Relaxed structures: Cmcm CsCuO(100) on Fm-3m HoN(100)

2 cells of CsCuO(100) on 9 of HoN(100), with [010] along [011]; the film is strained by +4.5% and +0.6% in the plane and −1.6% along its normal. The learned potential PET-MAD placed the film on the substrate, for up to three pairs of terminations. DFT then relaxed up to 6 Å on each side of the interface, with the rest of the substrate held and the rest of the film rigid, and the same atoms of each slab alone.

The interface (32 Cs, 32 Cu, 90 Ho, 90 N and 32 O atoms), relaxed in r2SCAN+rVV10:
276
Lattice="10.2764 0 0 0 10.2764 0 0 0 60.48" pbc="T T F"
Ho 1.712 1.711 7.44
Ho 5.138 1.711 7.44
Ho 8.563 1.711 7.44
Ho 1.712 5.136 7.44
Ho 5.138 5.136 7.44
Ho 8.563 5.136 7.44
Ho 1.712 8.562 7.44
Ho 5.138 8.562 7.44
Ho 8.563 8.562 7.44
N 3.421 3.423 7.482
N 6.847 3.423 7.482
N 10.272 3.423 7.482
N 3.421 6.848 7.482
N 6.847 6.848 7.482
N 10.272 6.848 7.482
N 3.421 10.274 7.482
N 6.847 10.274 7.482
N 10.272 10.274 7.482
Ho 0.002 0 9.835
Ho 3.428 0 9.835
Ho 6.853 0 9.835
N 1.709 1.713 9.817
N 5.134 1.713 9.817
N 8.56 1.713 9.817
Ho 0.002 3.425 9.835
Ho 3.428 3.425 9.835
Ho 6.853 3.425 9.835
N 1.709 5.138 9.817
N 5.134 5.138 9.817
N 8.56 5.138 9.817
Ho 0.002 6.851 9.835
Ho 3.428 6.851 9.835
Ho 6.853 6.851 9.835
N 1.709 8.563 9.817
N 5.134 8.563 9.817
N 8.56 8.563 9.817
N 0 0 12.304
N 3.425 0 12.304
N 6.851 0 12.304
Ho 1.713 1.713 12.304
Ho 5.138 1.713 12.304
Ho 8.564 1.713 12.304
N 0 3.425 12.304
N 3.425 3.425 12.304
N 6.851 3.425 12.304
Ho 1.713 5.138 12.304
Ho 5.138 5.138 12.304
Ho 8.564 5.138 12.304
N 0 6.851 12.304
N 3.425 6.851 12.304
N 6.851 6.851 12.304
Ho 1.713 8.564 12.304
Ho 5.138 8.564 12.304
Ho 8.564 8.564 12.304
Ho 0 0 14.726
Ho 3.425 0 14.726
Ho 6.851 0 14.726
N 1.713 1.713 14.726
N 5.138 1.713 14.726
N 8.564 1.713 14.726
Ho 0 3.425 14.726
Ho 3.425 3.425 14.726
Ho 6.851 3.425 14.726
N 1.713 5.138 14.726
N 5.138 5.138 14.726
N 8.564 5.138 14.726
Ho 0 6.851 14.726
Ho 3.425 6.851 14.726
Ho 6.851 6.851 14.726
N 1.713 8.564 14.726
N 5.138 8.564 14.726
N 8.564 8.564 14.726
N 0 0 17.149
N 3.425 0 17.149
N 6.851 0 17.149
Ho 1.713 1.713 17.149
Ho 5.138 1.713 17.149
Ho 8.564 1.713 17.149
N 0 3.425 17.149
N 3.425 3.425 17.149
N 6.851 3.425 17.149
Ho 1.713 5.138 17.149
Ho 5.138 5.138 17.149
Ho 8.564 5.138 17.149
N 0 6.851 17.149
N 3.425 6.851 17.149
N 6.851 6.851 17.149
Ho 1.713 8.564 17.149
Ho 5.138 8.564 17.149
Ho 8.564 8.564 17.149
Ho 0 0 19.571
Ho 3.425 0 19.571
Ho 6.851 0 19.571
N 1.713 1.713 19.571
N 5.138 1.713 19.571
N 8.564 1.713 19.571
Ho 0 3.425 19.571
Ho 3.425 3.425 19.571
Ho 6.851 3.425 19.571
N 1.713 5.138 19.571
N 5.138 5.138 19.571
N 8.564 5.138 19.571
Ho 0 6.851 19.571
Ho 3.425 6.851 19.571
Ho 6.851 6.851 19.571
N 1.713 8.564 19.571
N 5.138 8.564 19.571
N 8.564 8.564 19.571
N 0 0 21.993
N 3.425 0 21.993
N 6.851 0 21.993
Ho 1.713 1.713 21.993
Ho 5.138 1.713 21.993
Ho 8.564 1.713 21.993
N 0 3.425 21.993
N 3.425 3.425 21.993
N 6.851 3.425 21.993
Ho 1.713 5.138 21.993
Ho 5.138 5.138 21.993
Ho 8.564 5.138 21.993
N 0 6.851 21.993
N 3.425 6.851 21.993
N 6.851 6.851 21.993
Ho 1.713 8.564 21.993
Ho 5.138 8.564 21.993
Ho 8.564 8.564 21.993
Ho 0 0 24.415
Ho 3.425 0 24.415
Ho 6.851 0 24.415
N 1.713 1.713 24.415
N 5.138 1.713 24.415
N 8.564 1.713 24.415
Ho 0 3.425 24.415
Ho 3.425 3.425 24.415
Ho 6.851 3.425 24.415
N 1.713 5.138 24.415
N 5.138 5.138 24.415
N 8.564 5.138 24.415
Ho 0 6.851 24.415
Ho 3.425 6.851 24.415
Ho 6.851 6.851 24.415
N 1.713 8.564 24.415
N 5.138 8.564 24.415
N 8.564 8.564 24.415
N 3.434 0 26.802
Ho 1.722 1.716 26.847
Ho 5.101 1.691 26.837
Ho 8.587 1.741 26.824
N 10.269 3.42 26.821
Ho 5.132 5.138 26.814
N 10.269 6.856 26.821
Ho 8.587 8.535 26.825
Ho 1.722 8.561 26.848
Ho 5.101 8.585 26.838
N 0.001 0 26.861
N 6.833 0 26.854
N 3.426 3.426 26.876
N 6.856 3.428 26.863
Ho 1.657 5.138 26.862
Ho 8.624 5.138 26.867
N 6.856 6.848 26.863
N 3.426 6.851 26.877
Ho 6.84 0 29.119
Ho 10.261 0.002 29.119
Ho 6.857 3.423 29.125
Ho 6.856 6.853 29.125
N 1.724 1.705 29.161
N 5.15 1.732 29.214
N 8.547 1.684 29.174
Ho 3.412 3.459 29.177
N 1.707 5.137 29.165
N 5.148 5.138 29.169
N 8.552 5.138 29.25
Ho 3.412 6.816 29.178
N 5.15 8.544 29.214
N 1.723 8.571 29.163
N 8.546 8.591 29.176
Ho 3.421 0.001 29.413
Ho 0.022 3.373 29.429
Ho 0.02 6.901 29.43
Cu 1.642 1.426 31.377
Cu 1.65 8.842 31.355
O 2.904 0.001 31.66
O 0.311 2.811 31.709
O 0.3 7.464 31.709
Cu 1.711 3.91 32.094
Cu 1.706 6.371 32.093
Cs 4.834 2.611 32.339
Cs 4.833 7.64 32.343
Cs 8.881 10.202 32.264
O 3.003 5.143 32.447
Cs 8.684 5.119 32.367
Cs 3.495 10.262 34.911
Cs 10.152 2.55 34.981
Cs 10.157 7.623 35.005
Cu 6.88 1.203 35.14
Cu 6.882 8.947 35.14
O 8.181 10.214 35.101
O 5.58 2.46 35.179
Cu 6.837 3.767 35.212
Cs 3.638 5.111 35.193
O 8.09 5.071 35.243
Cu 6.842 6.381 35.219
O 5.586 7.688 35.183
Cu 1.675 1.249 38.043
O 0.393 2.522 38.043
Cs 4.895 2.573 38.041
Cu 1.672 3.817 38.043
O 2.955 5.111 38.045
Cs 8.729 5.051 38.044
Cu 1.675 6.388 38.043
O 0.393 7.66 38.043
Cs 4.895 7.711 38.041
Cu 1.672 8.955 38.043
O 2.955 10.249 38.045
Cs 8.729 10.19 38.044
Cu 6.814 1.249 40.998
O 5.531 2.522 40.998
Cs 10.033 2.573 40.996
Cu 6.811 3.817 40.997
Cs 3.591 5.051 40.999
O 8.093 5.111 40.999
Cu 6.814 6.388 40.998
O 5.531 7.66 40.998
Cs 10.033 7.711 40.996
Cu 6.811 8.955 40.997
Cs 3.591 10.19 40.999
O 8.093 10.249 40.999
Cu 1.675 1.249 43.953
O 0.393 2.522 43.952
Cs 4.895 2.573 43.951
Cu 1.672 3.817 43.952
O 2.955 5.111 43.954
Cs 8.729 5.051 43.954
Cu 1.675 6.388 43.953
O 0.393 7.66 43.952
Cs 4.895 7.711 43.951
Cu 1.672 8.955 43.952
O 2.955 10.249 43.954
Cs 8.729 10.19 43.954
Cu 6.814 1.249 46.908
O 5.531 2.522 46.907
Cs 10.033 2.573 46.906
Cu 6.811 3.817 46.907
Cs 3.591 5.051 46.909
O 8.093 5.111 46.909
Cu 6.814 6.388 46.908
O 5.531 7.66 46.907
Cs 10.033 7.711 46.906
Cu 6.811 8.955 46.907
Cs 3.591 10.19 46.909
O 8.093 10.249 46.909
Cs 4.871 2.543 49.813
Cs 8.748 5.099 49.815
Cs 4.871 7.682 49.813
Cs 8.748 10.238 49.815
Cu 1.673 1.255 49.968
O 0.386 2.536 49.968
Cu 1.667 3.822 49.974
O 2.953 5.105 49.973
Cu 1.673 6.394 49.968
O 0.386 7.674 49.968
Cu 1.667 8.96 49.974
O 2.953 10.244 49.973
Cu 6.81 1.27 52.695
O 5.521 2.55 52.683
Cu 6.805 3.835 52.694
O 8.091 5.12 52.687
Cu 6.81 6.408 52.695
O 5.521 7.689 52.683
Cu 6.805 8.973 52.694
O 8.091 10.258 52.687
Cs 9.842 2.551 52.844
Cs 3.773 5.093 52.843
Cs 9.842 7.689 52.844
Cs 3.773 10.231 52.843

The strained slab of Cmcm CsCuO(100) alone (32 Cs, 32 Cu and 32 O atoms), relaxed in r2SCAN+rVV10:
96
Lattice="10.2764 0 0 0 10.2764 0 0 0 34.56" pbc="T T F"
Cs 4.705 2.55 6.938
Cs 8.89 5.104 6.941
Cs 4.705 7.688 6.937
Cs 8.891 10.243 6.944
Cu 1.658 1.275 7.088
O 0.372 2.562 7.092
Cu 1.662 3.845 7.09
O 2.948 5.131 7.089
Cu 1.657 6.414 7.088
O 0.372 7.7 7.093
Cu 1.662 8.983 7.09
O 2.948 10.269 7.088
Cu 6.798 1.25 9.811
O 5.52 2.536 9.807
Cu 6.8 3.82 9.808
O 8.079 5.104 9.813
Cu 6.799 6.388 9.81
O 5.52 7.673 9.806
Cu 6.799 8.958 9.808
O 8.078 10.242 9.815
Cs 10.02 2.522 9.937
Cs 3.58 5.12 9.934
Cs 10.018 7.659 9.938
Cs 3.579 10.256 9.934
Cu 1.671 1.242 12.848
O 0.388 2.515 12.848
Cs 4.89 2.566 12.846
Cu 1.668 3.81 12.848
Cs 8.725 5.045 12.849
O 2.95 5.104 12.85
Cu 1.671 6.381 12.848
O 0.388 7.653 12.848
Cs 4.89 7.704 12.846
Cu 1.668 8.948 12.848
O 2.95 10.242 12.85
Cs 8.725 10.183 12.849
Cu 6.809 1.242 15.803
O 5.526 2.515 15.803
Cs 10.028 2.566 15.801
Cu 6.806 3.81 15.802
Cs 3.586 5.045 15.804
O 8.088 5.104 15.804
Cu 6.809 6.381 15.803
O 5.526 7.653 15.803
Cs 10.028 7.704 15.801
Cu 6.806 8.948 15.802
Cs 3.586 10.183 15.804
O 8.088 10.242 15.804
Cu 1.671 1.242 18.758
O 0.388 2.515 18.757
Cs 4.89 2.566 18.756
Cu 1.668 3.81 18.757
Cs 8.725 5.045 18.759
O 2.95 5.104 18.759
Cu 1.671 6.381 18.758
O 0.388 7.653 18.757
Cs 4.89 7.704 18.756
Cu 1.668 8.948 18.757
O 2.95 10.242 18.759
Cs 8.725 10.183 18.759
Cu 6.809 1.242 21.713
O 5.526 2.515 21.712
Cs 10.028 2.566 21.711
Cu 6.806 3.81 21.712
Cs 3.586 5.045 21.714
O 8.088 5.104 21.714
Cu 6.809 6.381 21.713
O 5.526 7.653 21.712
Cs 10.028 7.704 21.711
Cu 6.806 8.948 21.712
Cs 3.586 10.183 21.714
O 8.088 10.242 21.714
Cs 4.867 2.537 24.618
Cs 8.744 5.092 24.62
Cs 4.867 7.675 24.618
Cs 8.744 10.23 24.62
Cu 1.669 1.248 24.772
O 0.381 2.529 24.774
Cu 1.662 3.815 24.779
O 2.948 5.098 24.778
Cu 1.669 6.386 24.772
O 0.381 7.667 24.774
Cu 1.662 8.953 24.779
O 2.948 10.237 24.778
Cu 6.805 1.263 27.5
O 5.517 2.543 27.488
Cu 6.801 3.828 27.499
O 8.086 5.113 27.492
Cu 6.805 6.401 27.5
O 5.517 7.682 27.488
Cu 6.801 8.966 27.499
O 8.086 10.251 27.492
Cs 9.837 2.544 27.649
Cs 3.768 5.085 27.648
Cs 9.837 7.682 27.649
Cs 3.768 10.224 27.648
